Relaxed point defects in Li2ZnSiTe4 (I-4)

Each is one defect in a periodic cell, named by the atoms that it adds and removes. Nearby atoms may have rearranged, and its site needn't be the most stable one. Unless it was free, the lattice is the bulk crystal's, which may come from another functional.

One Te vacancy (Li12Si6Te23Zn6, charge +2), relaxed in r2SCAN+rVV10:
47
Lattice="-9.4979 3.166 -5.7455 -3.166 9.4979 5.7455 3.166 9.4979 -5.7455" pbc="T T T"
Li -6.367 9.386 -8.691
Li -6.392 15.893 -8.547
Zn -2.883 12.168 -8.146
Te -7.794 14.063 -7.219
Te -8.007 7.754 -7.12
Te -4.938 11.091 -7.12
Si -6.029 6.779 -6.15
Si -6.336 12.677 -5.717
Si -6.332 18.987 -5.74
Li -3.129 9.507 -5.634
Te -7.743 17.445 -4.352
Te -7.815 11.226 -4.295
Te -1.374 11.186 -4.3
Te -4.819 14.119 -4.328
Te 1.371 7.748 -4.244
Te -4.96 7.807 -4.225
Zn -6.192 15.854 -2.965
Li -3.155 6.226 -2.914
Li -3.11 12.641 -2.857
Li -9.587 12.684 -2.899
Zn -0.033 9.467 -2.846
Zn -6.391 9.611 -2.848
Li -3.163 19.023 -2.837
Te -1.767 8.054 -1.485
Te -1.659 14.424 -1.461
Te -8.038 14.463 -1.527
Te -1.617 1.752 -1.378
Te -4.682 4.593 -1.375
Te -7.962 8.079 -1.422
Te -10.981 10.974 -1.379
Te -4.675 10.977 -1.445
Te -4.693 17.293 -1.388
Li -6.333 12.713 -0.069
Li 0.013 12.668 -0.106
Li -0.246 18.755 -0.092
Si -3.109 3.203 0.047
Li -6.322 6.376 0.049
Li -0.074 6.505 0.016
Si -3.212 9.505 -0.024
Si -3.187 15.802 -0.021
Te -1.696 10.998 1.328
Te -1.678 4.734 1.435
Te -8.029 11.035 1.38
Te -4.63 14.283 1.377
Te -4.611 8.031 1.455
Zn -3.204 12.565 2.726
Zn -3.148 6.385 2.885

One Te vacancy (Li12Si6Te23Zn6, charge -2), relaxed in r2SCAN+rVV10:
47
Lattice="-9.4979 3.166 -5.7455 -3.166 9.4979 5.7455 3.166 9.4979 -5.7455" pbc="T T T"
Li -6.14 12.675 -11.227
Li -6.254 9.547 -8.647
Te -7.829 7.928 -7.265
Te -4.79 11.276 -7.189
Te -7.735 14.111 -7.225
Li -3.23 9.455 -5.794
Si -6.333 12.577 -5.754
Li -9.472 15.78 -5.788
Li -9.498 9.457 -5.736
Si -6.289 18.971 -5.705
Si -6.694 6.188 -5.603
Te -4.971 7.783 -4.378
Te -1.421 11.134 -4.352
Te 1.421 7.839 -4.324
Te -7.798 11.147 -4.28
Te -4.896 14.126 -4.333
Te -7.768 17.433 -4.341
Zn -6.987 3.969 -3.156
Li -9.016 5.974 -3.091
Li -3.241 6.375 -2.86
Zn -6.279 9.453 -2.898
Li -3.168 12.624 -2.884
Zn 0.008 9.529 -2.848
Li -9.47 12.699 -2.844
Zn -6.365 15.749 -2.836
Te -4.606 4.43 -1.559
Te -4.631 17.272 -1.492
Te -7.974 8.029 -1.445
Te -1.657 8.071 -1.401
Te -4.703 10.945 -1.367
Te -10.975 10.956 -1.362
Te -8.071 14.429 -1.359
Te -1.652 14.386 -1.441
Te -1.449 1.699 -1.3
Li -6.259 6.181 -0.158
Si -3.08 3.158 0.007
Si -3.168 9.503 0.02
Si -3.174 15.832 -0.024
Li -6.509 12.628 0.05
Te -4.585 7.936 1.41
Te -4.666 14.352 1.374
Te -1.745 11.019 1.452
Te -1.599 4.551 1.552
Te -8.297 11.088 1.563
Li -6.287 9.63 2.845
Zn -3.081 6.32 2.889
Zn -3.158 12.799 2.894

One Te vacancy (Li12Si6Te23Zn6, charge +1, atomic moments summing to 0.5 μB), relaxed in r2SCAN+rVV10:
47
Lattice="-9.4979 3.166 -5.7455 -3.166 9.4979 5.7455 3.166 9.4979 -5.7455" pbc="T T T"
Li -6.337 9.421 -8.729
Zn -2.869 12.182 -8.183
Te -7.906 7.863 -7.185
Te -7.775 14.081 -7.226
Te -4.915 11.111 -7.146
Si -6.368 6.431 -5.809
Si -6.334 18.973 -5.766
Li -3.161 9.449 -5.68
Si -6.322 12.676 -5.721
Si 0.037 12.674 -5.693
Te -7.739 17.454 -4.36
Te -4.936 7.814 -4.278
Te 1.373 7.781 -4.27
Te -7.778 11.201 -4.31
Te -1.418 11.16 -4.311
Te -4.84 14.152 -4.328
Li -3.164 6.317 -2.905
Li -9.494 6.355 -2.876
Zn -6.3 9.565 -2.888
Li -9.506 12.702 -2.898
Li -3.135 12.654 -2.863
Zn -6.275 15.827 -2.896
Zn -0.03 9.483 -2.837
Te -7.962 8.09 -1.468
Te -8.06 14.468 -1.486
Te -1.616 1.776 -1.395
Te -4.658 4.591 -1.396
Te -1.721 8.075 -1.422
Te -10.965 10.974 -1.416
Te -4.673 10.987 -1.416
Te -1.662 14.415 -1.435
Te -4.668 17.295 -1.433
Li 0.008 12.641 -0.062
Li -6.377 12.764 -0.114
Li -0.237 18.769 -0.142
Li -6.328 6.375 -0.003
Li -0.031 6.414 0.004
Si -3.194 9.534 0.007
Si -3.201 15.815 -0.016
Te -4.614 8.016 1.435
Te -8.024 11.026 1.351
Te -1.727 11.02 1.414
Te -4.652 14.309 1.377
Te -1.701 4.704 1.451
Zn -3.158 12.71 2.828
Zn -3.167 6.376 2.892
Li -6.307 9.54 2.881

One Te vacancy (Li12Si6Te23Zn6, charge -1, atomic moments summing to 0.5 μB), relaxed in r2SCAN+rVV10:
47
Lattice="-9.4979 3.166 -5.7455 -3.166 9.4979 5.7455 3.166 9.4979 -5.7455" pbc="T T T"
Li -6.291 9.449 -8.383
Te -4.798 11.582 -7.472
Te -7.845 14.205 -7.213
Te -7.789 7.63 -6.971
Li -3.302 9.596 -5.986
Si -6.314 12.719 -5.839
Si -0.025 12.668 -5.762
Li -9.455 9.43 -5.717
Si -6.346 18.976 -5.721
Si -6.388 5.953 -5.399
Te -4.845 7.794 -4.372
Te -7.668 11.149 -4.39
Te -1.502 11.118 -4.388
Te -4.887 14.2 -4.356
Te -7.787 17.471 -4.272
Te 1.396 7.717 -4.176
Zn -6.513 3.954 -3.485
Li -9.319 6.207 -3.011
Zn -6.228 9.461 -2.908
Zn -0.027 9.55 -2.872
Li -9.394 12.634 -2.898
Li -3.177 12.661 -2.908
Zn -0.005 15.82 -2.862
Li -3.116 6.418 -2.823
Zn -6.347 15.77 -2.81
Te -4.644 4.587 -1.564
Te -7.98 8.071 -1.463
Te -1.614 1.701 -1.359
Te -10.981 10.94 -1.431
Te -4.644 10.937 -1.388
Te -1.674 14.381 -1.403
Te -4.643 17.253 -1.419
Te -1.602 8.087 -1.338
Te -7.938 14.296 -1.335
Li -6.273 6.296 -0.1
Li -0.245 18.689 -0.094
Si -3.144 9.506 0.05
Li -0.022 12.662 0.041
Si -3.202 15.787 0.045
Li -6.348 12.557 0.072
Te -4.624 7.994 1.437
Te -1.719 4.616 1.485
Te -1.717 10.992 1.506
Te -8.266 11.099 1.495
Te -4.632 14.287 1.474
Li -6.376 9.591 2.847
Zn -3.121 12.715 2.971

One Li vacancy (Li11Si6Te24Zn6, charge -1), relaxed in r2SCAN+rVV10:
47
Lattice="-9.4979 3.166 -5.7455 -3.166 9.4979 5.7455 3.166 9.4979 -5.7455" pbc="T T T"
Li -6.299 12.772 -11.349
Li -6.326 9.49 -8.631
Te -7.633 14.157 -7.316
Te -7.823 7.778 -7.153
Te -4.805 11.208 -7.174
Li -9.41 15.781 -5.875
Li -3.151 9.492 -5.769
Si -6.341 12.658 -5.782
Si -6.332 6.322 -5.708
Si 0.012 12.68 -5.705
Li -9.544 9.405 -5.632
Te 1.423 7.834 -4.303
Te -4.863 7.853 -4.324
Te -1.449 11.137 -4.325
Te -7.764 11.158 -4.327
Te -4.887 14.156 -4.337
Te -7.776 17.49 -4.344
Te -7.814 5.021 -4.161
Zn -6.382 3.216 -2.914
Li -3.14 6.353 -2.855
Li -9.518 12.641 -2.887
Li -3.183 12.639 -2.874
Zn -6.342 15.814 -2.895
Zn -6.388 9.426 -2.846
Zn 0.054 9.568 -2.817
Te -8.21 8.029 -1.585
Te -1.659 1.723 -1.406
Te -4.642 4.596 -1.427
Te -1.604 8.074 -1.395
Te -4.693 10.891 -1.427
Te -11.067 10.996 -1.378
Te -8.015 14.384 -1.426
Te -1.667 14.397 -1.448
Te -4.66 17.255 -1.446
Li -6.432 6.374 -0.148
Si -9.512 9.513 -0.042
Si -3.162 9.482 -0.001
Li -6.338 12.659 -0.007
Si -3.156 15.825 -0.004
Te -4.599 7.943 1.383
Te -8.087 11.012 1.418
Te -1.717 11.015 1.394
Te -4.598 14.321 1.427
Te -1.669 4.488 1.592
Zn -3.103 6.299 2.836
Li -6.313 9.498 2.84
Zn -3.151 12.658 2.894

One Zn vacancy (Li12Si6Te24Zn5, charge -2), relaxed in r2SCAN+rVV10:
47
Lattice="-9.4979 3.166 -5.7455 -3.166 9.4979 5.7455 3.166 9.4979 -5.7455" pbc="T T T"
Li -6.3 9.366 -8.699
Zn -3.177 12.642 -8.634
Li -6.349 15.839 -8.551
Te -4.843 11.161 -7.226
Te -7.932 7.807 -7.14
Te -7.823 14.074 -7.097
Li -3.093 9.28 -5.985
Si -6.388 6.298 -5.798
Si -6.262 12.605 -5.699
Si -0.046 12.65 -5.743
Li -3.369 15.768 -5.532
Li -9.26 15.902 -5.471
Te -4.912 7.806 -4.365
Te -1.463 11.072 -4.374
Te -7.823 4.836 -4.294
Te 1.484 7.821 -4.279
Te -7.784 11.085 -4.347
Te -5.101 14.119 -4.133
Te -7.447 17.541 -4.143
Li -3.211 6.281 -2.896
Zn -6.31 9.466 -2.882
Zn 0.036 9.5 -2.852
Li -3.105 12.731 -2.936
Li -3.303 19.021 -2.852
Li -9.385 12.698 -2.833
Zn -0.036 15.848 -2.824
Te -8.03 14.684 -1.634
Te -4.607 17.001 -1.619
Te -1.71 1.743 -1.451
Te -4.625 10.948 -1.463
Te -10.973 10.985 -1.466
Te -1.696 8.048 -1.443
Te -7.986 8.096 -1.392
Te -4.755 4.628 -1.349
Te -1.52 14.32 -1.298
Li -6.385 12.896 -0.301
Li -0.082 6.327 0.023
Si -3.184 9.498 0.005
Si -9.495 9.573 0.034
Si -3.113 15.854 -0.037
Te -7.974 11.176 1.3
Te -4.601 14.327 1.368
Te -1.78 4.643 1.461
Te -4.644 8.029 1.462
Te -1.724 10.967 1.454
Zn -3.184 12.68 2.843
Li -3.179 9.501 5.731

One Zn vacancy (Li12Si6Te24Zn5, charge -1, atomic moments summing to 0.6 μB), relaxed in r2SCAN+rVV10:
47
Lattice="-9.4979 3.166 -5.7455 -3.166 9.4979 5.7455 3.166 9.4979 -5.7455" pbc="T T T"
Li -6.293 9.386 -8.658
Li -6.337 15.835 -8.579
Te -7.903 7.798 -7.157
Te -4.823 11.209 -7.198
Te -7.855 14.097 -7.145
Li -3.08 9.304 -5.977
Si -6.364 6.307 -5.793
Li 3.144 9.508 -5.742
Si -6.332 12.637 -5.739
Si -0.048 12.654 -5.729
Li -3.311 15.814 -5.565
Li -9.321 15.827 -5.499
Te -4.88 7.811 -4.378
Te -7.784 11.094 -4.353
Te -1.484 11.09 -4.364
Te -7.798 4.838 -4.311
Te 1.47 7.818 -4.271
Te -5.133 14.208 -4.191
Te -7.445 17.463 -4.193
Zn -6.326 3.172 -2.893
Li -3.211 6.282 -2.88
Zn -6.279 9.48 -2.911
Zn -0.005 9.491 -2.861
Li -3.129 12.731 -2.902
Li -9.391 12.66 -2.791
Zn -0.033 15.831 -2.828
Li -3.279 19.026 -2.827
Te -8.031 14.685 -1.656
Te -4.599 17 -1.625
Te -4.632 10.953 -1.455
Te -1.711 1.744 -1.426
Te -1.702 8.044 -1.433
Te -7.952 8.081 -1.435
Te -10.994 10.944 -1.415
Te -4.747 4.633 -1.341
Te -1.556 14.329 -1.305
Li -6.38 12.874 -0.292
Li -0.075 6.322 0.011
Si -9.428 9.546 0.007
Si -3.18 9.495 0.011
Si -3.136 15.845 -0.006
Te -7.969 11.153 1.323
Te -4.617 14.313 1.383
Te -1.772 4.646 1.459
Te -4.636 8.036 1.477
Te -1.734 10.954 1.482
Zn -3.197 12.67 2.866

One Si vacancy (Li12Si5Te24Zn6, charge -4), relaxed in r2SCAN+rVV10:
47
Lattice="-9.4979 3.166 -5.7455 -3.166 9.4979 5.7455 3.166 9.4979 -5.7455" pbc="T T T"
Li -6.343 12.619 -11.25
Zn -3.099 12.367 -8.631
Li -6.499 15.71 -8.594
Li -6.159 9.58 -8.534
Te -7.85 7.796 -7.202
Te -4.847 11.378 -7.176
Te -7.911 14.152 -7.047
Li -3.392 9.606 -5.877
Si -6.363 6.295 -5.786
Li -9.467 9.601 -5.725
Li -9.412 15.812 -5.689
Si -6.285 18.931 -5.748
Li -3.218 15.626 -5.621
Te -7.758 11.124 -4.424
Te -1.572 11.243 -4.418
Te -7.689 4.798 -4.257
Te -4.952 7.813 -4.347
Te -4.911 14.087 -4.29
Te -7.663 17.507 -4.23
Te 1.355 7.857 -4.088
Zn -6.64 9.428 -2.992
Li -9.434 12.481 -2.958
Li -3.152 6.355 -2.948
Zn -6.012 15.829 -2.911
Li -3.157 18.998 -2.855
Zn -0.073 9.866 -2.764
Li -3.179 12.82 -2.827
Zn 0.026 15.828 -2.831
Te -4.668 10.817 -1.578
Te -8.045 14.484 -1.595
Te -4.628 4.584 -1.541
Te -1.686 8.099 -1.476
Te -1.637 1.716 -1.352
Te -8.033 7.894 -1.381
Te -11.005 10.943 -1.336
Te -1.595 14.423 -1.288
Te -4.646 17.367 -1.256
Li -6.293 12.713 -0.377
Si -3.204 3.208 -0.01
Si -3.224 9.467 -0.034
Si -3.12 15.894 0.093
Te -7.879 11.001 1.228
Te -1.717 4.715 1.377
Te -4.637 7.936 1.43
Te -1.771 10.93 1.45
Te -4.628 14.271 1.353
Zn -3.166 12.647 2.875

One Si vacancy (Li12Si5Te24Zn6, charge -3, atomic moments summing to 0.6 μB), relaxed in r2SCAN+rVV10:
47
Lattice="-9.4979 3.166 -5.7455 -3.166 9.4979 5.7455 3.166 9.4979 -5.7455" pbc="T T T"
Li -6.311 12.629 -11.276
Li -6.159 9.544 -8.555
Zn -3.073 12.384 -8.63
Li -6.391 15.607 -8.499
Te -7.868 7.799 -7.22
Te -4.905 11.434 -7.229
Te -7.906 14.006 -6.967
Li -3.366 9.683 -5.895
Si -6.361 6.329 -5.805
Si -0.019 12.673 -5.716
Li -3.242 15.648 -5.645
Li -9.432 15.77 -5.611
Te -7.886 11.176 -4.477
Te -4.943 7.875 -4.398
Te -7.646 4.803 -4.267
Te -1.522 11.211 -4.328
Te -4.95 14.096 -4.323
Te -7.641 17.511 -4.278
Te 1.394 7.824 -4.128
Zn -6.534 9.559 -3.059
Li -3.222 6.348 -2.958
Li -9.467 12.575 -2.931
Li -3.168 12.862 -2.865
Zn -6.016 15.852 -2.922
Zn -0.046 9.672 -2.76
Zn 0.033 15.832 -2.821
Te -4.647 10.878 -1.577
Te -8.03 14.517 -1.597
Te -4.628 4.562 -1.479
Te -7.988 7.996 -1.468
Te -1.726 8.034 -1.458
Te -10.994 10.963 -1.352
Te -1.634 1.701 -1.338
Te -1.601 14.426 -1.288
Te -4.642 17.378 -1.272
Li -6.31 12.732 -0.335
Li -0.038 6.338 0.036
Si -9.432 9.466 -0.03
Si -3.243 9.457 -0.042
Si -3.143 15.887 0.082
Te -7.869 11.001 1.245
Te -4.639 7.917 1.416
Te -1.818 10.938 1.447
Te -4.654 14.295 1.365
Te -1.705 4.614 1.5
Li -6.306 9.489 2.884
Zn -3.21 12.659 2.875

One interstitial Te atom (Li12Si6Te25Zn6, charge -2), loosely relaxed in r2SCAN+rVV10:
49
Lattice="-9.4979 3.166 -5.7455 -3.166 9.4979 5.7455 3.166 9.4979 -5.7455" pbc="T T T"
Li -5.566 12.196 -10.53
Li -6.469 9.432 -8.885
Te -4.994 11.384 -7.579
Te -7.811 7.743 -7.27
Te -8.03 14.129 -7.311
Li -3.116 9.683 -6.263
Si -6.478 12.696 -5.961
Si -6.568 18.932 -6.009
Si -6.107 6.512 -5.855
Li -3.379 16.005 -5.765
Te 1.249 7.808 -4.555
Te -4.661 8.127 -4.551
Te -1.524 11.135 -4.55
Te -7.958 17.355 -4.585
Te -7.807 11.143 -4.47
Te -4.997 14.126 -4.509
Te -7.193 5.102 -4.132
Li -9.63 6.303 -3.188
Li -3.247 12.596 -3.082
Zn -6.372 15.881 -3.082
Li -3.35 6.261 -2.977
Zn -6.292 9.528 -2.983
Zn -0.177 9.469 -3.046
Zn -5.932 3.153 -2.879
Li -9.498 12.672 -2.911
Te -4.593 17.349 -1.797
Te -8.115 8.062 -1.681
Te -1.837 14.395 -1.591
Te -1.813 8.062 -1.495
Te -11.222 11.025 -1.52
Te -7.881 14.438 -1.497
Te -4.748 11.025 -1.438
Li -1.743 18.718 -1.437
Te -4.803 4.751 -1.189
Si -3.012 3.071 -0.15
Si -3.412 15.795 -0.176
Li -0.086 6.312 -0.108
Li -0.289 12.601 -0.144
Si -3.267 9.523 -0.02
Te -0.707 1.77 0.236
Li -6.394 12.646 0.241
Te -8.213 10.751 1.256
Te -1.89 4.889 1.412
Te -4.882 8.248 1.438
Te -4.589 14.333 1.427
Te -1.841 10.991 1.477
Zn -3.47 6.461 2.687
Te -5.811 11.632 3.18
Zn -3.231 12.153 3.462

One interstitial Te atom (Li12Si6Te25Zn6, charge -1, atomic moments summing to 0.6 μB), loosely relaxed in r2SCAN+rVV10:
49
Lattice="-9.4979 3.166 -5.7455 -3.166 9.4979 5.7455 3.166 9.4979 -5.7455" pbc="T T T"
Li -5.476 12.029 -10.609
Li -6.404 9.455 -8.856
Te -4.949 11.374 -7.528
Te -7.811 7.844 -7.286
Te -7.947 14.157 -7.333
Li -3.099 9.667 -6.208
Si -6.149 6.545 -5.893
Si -6.447 12.701 -5.939
Li -3.466 16.122 -5.635
Te -4.688 8.116 -4.566
Te 1.237 7.776 -4.476
Te -7.827 11.182 -4.459
Te -4.987 14.131 -4.467
Te -7.866 17.42 -4.541
Te -1.596 11.21 -4.443
Te -7.229 5.175 -4.105
Li -9.659 6.193 -3.355
Li -3.305 6.345 -3.003
Zn -6.341 9.489 -3.016
Zn -0.126 9.527 -3.016
Li -3.316 12.627 -2.965
Li -9.562 12.68 -2.953
Zn -6.376 15.853 -3.036
Zn -0.257 15.867 -3.038
Zn -6.005 3.15 -2.89
Te -2.708 2.102 -2.131
Te -8.119 7.975 -1.735
Te -4.603 17.289 -1.702
Te -11.101 10.876 -1.567
Te -1.797 8.105 -1.51
Te -4.811 10.965 -1.452
Te -7.974 14.427 -1.536
Te -1.823 14.367 -1.531
Li -1.755 18.513 -1.384
Te -5.011 4.973 -1.301
Te -0.262 1.519 -0.199
Si -9.576 9.414 -0.247
Si -3.479 3.4 -0.108
Li -0.076 6.364 -0.144
Li -0.166 12.64 -0.133
Si -3.417 15.73 -0.092
Si -3.279 9.535 -0.033
Li -6.463 12.642 0.085
Te -1.897 4.786 1.295
Te -8.128 10.772 1.349
Te -1.83 11.033 1.378
Te -4.821 8.241 1.503
Te -4.657 14.227 1.478
Zn -3.185 12.344 3.233

One interstitial Te atom (Li12Si6Te25Zn6, charge -3, atomic moments summing to 0.5 μB), loosely relaxed in r2SCAN+rVV10:
49
Lattice="-9.4979 3.166 -5.7455 -3.166 9.4979 5.7455 3.166 9.4979 -5.7455" pbc="T T T"
Li -5.533 12.209 -10.426
Li -6.474 9.414 -8.886
Te -4.989 11.41 -7.63
Te -8.055 14.14 -7.355
Te -7.845 7.726 -7.27
Li -3.122 9.728 -6.317
Si -6.511 12.692 -5.973
Si -6.556 18.913 -6.021
Si -6.106 6.52 -5.864
Li -3.378 16.018 -5.732
Te -4.667 8.181 -4.597
Te -1.557 11.124 -4.566
Te -7.962 17.34 -4.594
Te 1.229 7.784 -4.532
Te -4.991 14.117 -4.525
Te -7.842 11.142 -4.421
Te -7.11 5.098 -4.126
Li -9.588 6.24 -3.249
Zn -0.219 9.467 -3.064
Li -3.25 12.594 -3.082
Zn -6.363 15.864 -3.109
Li -3.402 6.307 -2.988
Zn -6.303 9.516 -2.97
Zn -5.819 3.132 -2.873
Li -9.537 12.665 -2.874
Te -4.607 17.38 -1.828
Te -8.106 8.022 -1.682
Te -1.853 14.415 -1.603
Te -1.812 8.042 -1.479
Te -7.882 14.444 -1.515
Te -4.741 11.007 -1.423
Te -11.246 11.069 -1.409
Li -1.894 18.736 -1.445
Te -4.823 4.813 -1.162
Si -2.999 3.101 -0.162
Li -0.294 12.611 -0.184
Si -3.441 15.823 -0.194
Li -0.075 6.313 -0.071
Si -3.249 9.516 -0.003
Te -0.72 1.632 0.21
Li -6.385 12.637 0.239
Te -8.171 10.711 1.21
Te -4.646 14.388 1.386
Te -1.822 4.91 1.466
Te -4.837 8.228 1.46
Te -1.832 11.016 1.476
Zn -3.393 6.473 2.741
Te -5.781 11.7 3.106
Zn -3.202 12.046 3.554

One interstitial Si atom (Li12Si7Te24Zn6, charge +4), relaxed in r2SCAN+rVV10:
49
Lattice="-9.4979 3.166 -5.7455 -3.166 9.4979 5.7455 3.166 9.4979 -5.7455" pbc="T T T"
Te -7.788 7.703 -7.723
Te -5.07 11.459 -7.655
Te -7.884 14.382 -7.01
Li -3.202 9.737 -6.262
Li -6.4 9.603 -6.23
Si -6.176 6.32 -6.089
Si -6.31 12.766 -5.893
Si -0.054 12.653 -5.784
Li -9.457 3.271 -5.67
Te -4.825 7.959 -4.711
Te -7.641 5.02 -4.541
Te -1.393 10.936 -4.485
Te -7.731 11.169 -4.489
Te -4.675 14.079 -4.478
Li -8.757 15.122 -4.533
Te 1.43 7.833 -4.179
Si -10.004 18.238 -4.243
Te -7.536 17.796 -4.118
Li -9.74 12.478 -3.184
Zn -6.195 3.265 -3.122
Li -9.536 6.263 -3.033
Zn -6.344 9.434 -2.995
Li -3.373 6.457 -2.91
Li -3.01 12.422 -2.9
Zn -5.967 15.392 -2.711
Zn -0.154 9.786 -2.491
Te -8.043 14.214 -1.785
Te -8.129 8.087 -1.613
Te -4.601 17.252 -1.561
Te -4.718 4.591 -1.456
Te -1.705 8.003 -1.454
Te -4.684 10.802 -1.542
Te -1.651 1.73 -1.389
Te -11.107 11.054 -1.434
Te -1.47 14.414 -0.846
Li -6.275 12.625 -0.26
Li -6.392 6.425 -0.2
Si -9.44 9.686 -0.199
Li -0.171 6.289 -0.015
Si -3.275 9.356 -0.037
Si -3.334 15.904 0.09
Te -1.925 10.981 1.304
Te -7.947 11.065 1.27
Te -4.716 7.878 1.418
Te -4.881 14.413 1.368
Te -1.833 4.616 1.464
Zn -3.535 12.56 2.592
Li -6.265 9.569 2.789
Zn -3.161 6.357 2.889

One interstitial Si atom (Li12Si7Te24Zn6, charge +3, atomic moments summing to 0.6 μB), relaxed in r2SCAN+rVV10:
49
Lattice="-9.4979 3.166 -5.7455 -3.166 9.4979 5.7455 3.166 9.4979 -5.7455" pbc="T T T"
Te -5.012 11.361 -7.533
Te -7.872 7.699 -7.431
Te -7.854 14.297 -7.09
Li -6.361 9.556 -6.107
Li -3.202 9.703 -6.035
Si -6.301 6.284 -5.936
Si -6.265 12.771 -5.871
Li -9.483 3.2 -5.719
Li -8.691 15.118 -4.628
Te -4.88 7.872 -4.55
Te -7.702 4.873 -4.429
Te -1.396 11.049 -4.413
Te -7.708 11.213 -4.439
Te -4.75 14.186 -4.416
Te 1.462 7.712 -4.265
Si -10.213 17.921 -4.31
Te -7.627 17.803 -4.138
Li -9.684 12.557 -3.119
Zn -6.204 3.177 -3.04
Li -9.533 6.291 -3.03
Li -3.258 6.371 -2.907
Zn -6.349 9.454 -2.931
Li -3.012 12.595 -2.858
Zn -6.168 15.657 -2.826
Zn -0.043 9.653 -2.661
Te -8.073 14.311 -1.704
Te -8.121 8.075 -1.58
Te -4.657 10.882 -1.571
Te -4.703 4.583 -1.463
Te -1.676 8.034 -1.481
Te -11.099 11.024 -1.5
Te -4.671 17.347 -1.541
Te -1.687 1.682 -1.432
Te -1.547 14.455 -1.228
Li -6.307 12.655 -0.261
Li -6.364 6.423 -0.181
Si -9.487 9.652 -0.197
Si -3.19 3.157 -0.054
Si -3.21 9.457 -0.092
Si -3.304 15.892 -0.051
Li -0.092 6.353 -0.034
Te -7.98 11.037 1.247
Te -4.651 7.969 1.339
Te -1.844 11.056 1.289
Te -4.777 14.371 1.309
Te -1.762 4.649 1.378
Li -6.301 9.54 2.734
Zn -3.442 12.58 2.683
Zn -3.166 6.359 2.776

Te in place of one Li atom (Li11Si6Te25Zn6, charge +1), relaxed in r2SCAN+rVV10:
48
Lattice="-9.4979 3.166 -5.7455 -3.166 9.4979 5.7455 3.166 9.4979 -5.7455" pbc="T T T"
Li -6.246 9.478 -8.671
Te -4.867 11.283 -7.254
Te -7.767 7.835 -7.157
Te -7.805 14.155 -7.187
Li -3.187 9.558 -5.903
Si -6.358 12.653 -5.76
Si -6.206 6.424 -5.727
Li -9.49 9.506 -5.729
Si -0.143 12.812 -5.726
Li -3.238 15.854 -5.716
Si -6.247 18.869 -5.691
Te -7.683 4.863 -4.506
Te -1.504 11.17 -4.394
Te -7.776 17.407 -4.352
Te -4.777 7.956 -4.342
Te -7.776 11.165 -4.3
Te -4.886 14.125 -4.34
Te 1.169 7.647 -4.196
Zn -6.364 3.23 -2.954
Li -9.404 6.238 -2.973
Li -3.16 6.369 -2.892
Zn -6.277 9.524 -2.875
Li -3.199 12.624 -2.878
Zn -6.325 15.768 -2.912
Zn -0.004 15.762 -2.905
Li -3.086 18.85 -2.862
Zn -0.085 9.677 -2.789
Li -9.435 12.697 -2.784
Te -1.931 1.984 -1.622
Te -4.768 4.723 -1.462
Te -7.963 8.023 -1.499
Te -10.873 10.771 -1.462
Te -4.689 17.236 -1.468
Te -1.643 8.083 -1.425
Te -4.669 10.955 -1.362
Te -1.678 14.348 -1.437
Te -7.923 14.414 -1.381
Te -0.644 18.556 -0.41
Si -3.323 15.675 -0.084
Si -3.158 9.496 0.015
Li -0.042 12.608 0.002
Li -6.417 12.573 0.06
Te -1.715 4.622 1.429
Te -4.563 7.938 1.385
Te -8.067 10.891 1.523
Te -1.701 10.943 1.493
Te -4.656 14.231 1.459
Zn -3.027 12.706 2.884

Te in place of one Li atom (Li11Si6Te25Zn6, charge -1), relaxed in r2SCAN+rVV10:
48
Lattice="-9.4979 3.166 -5.7455 -3.166 9.4979 5.7455 3.166 9.4979 -5.7455" pbc="T T T"
Li -6.179 9.655 -9.002
Te -7.676 7.891 -7.281
Te -4.82 11.261 -7.263
Te -7.795 14.19 -7.185
Si -6.235 6.424 -5.794
Li -3.132 9.593 -5.85
Si -6.303 12.658 -5.809
Li -9.521 15.785 -5.668
Te -9.567 20.813 -5.469
Te -7.753 4.75 -4.732
Te -4.757 7.942 -4.397
Te -7.746 11.184 -4.352
Te -1.582 11.341 -4.357
Te -4.824 14.12 -4.36
Te -7.645 17.43 -4.411
Te 0.839 7.633 -3.789
Li -9.448 6.243 -3.167
Zn -6.422 3.237 -3.073
Li -9.378 12.858 -2.976
Li -3.136 6.427 -2.853
Zn -6.273 9.478 -2.926
Zn -6.201 15.834 -2.942
Zn -0.233 9.829 -2.756
Zn -0.045 15.873 -2.78
Li -3.205 12.733 -2.709
Li -3.09 19.113 -2.661
Te -10.605 10.805 -1.686
Te -4.75 4.682 -1.557
Te -7.843 7.883 -1.539
Te -7.882 14.479 -1.479
Te -4.726 10.949 -1.376
Te -4.632 17.278 -1.402
Te -1.733 8.205 -1.293
Te -1.671 14.439 -1.264
Te -1.631 1.792 -1.16
Si -3.249 3.301 -0.062
Li 0.027 6.348 -0.085
Si -9.296 9.35 -0.09
Li -6.248 6.314 0.043
Li -6.476 12.594 -0.045
Si -3.367 15.734 0.122
Si -3.281 9.547 0.15
Te -1.815 4.769 1.402
Te -8.028 10.914 1.454
Te -1.839 11.069 1.547
Te -4.814 14.169 1.457
Te -4.698 8.036 1.576
Zn -3.242 12.755 3.063
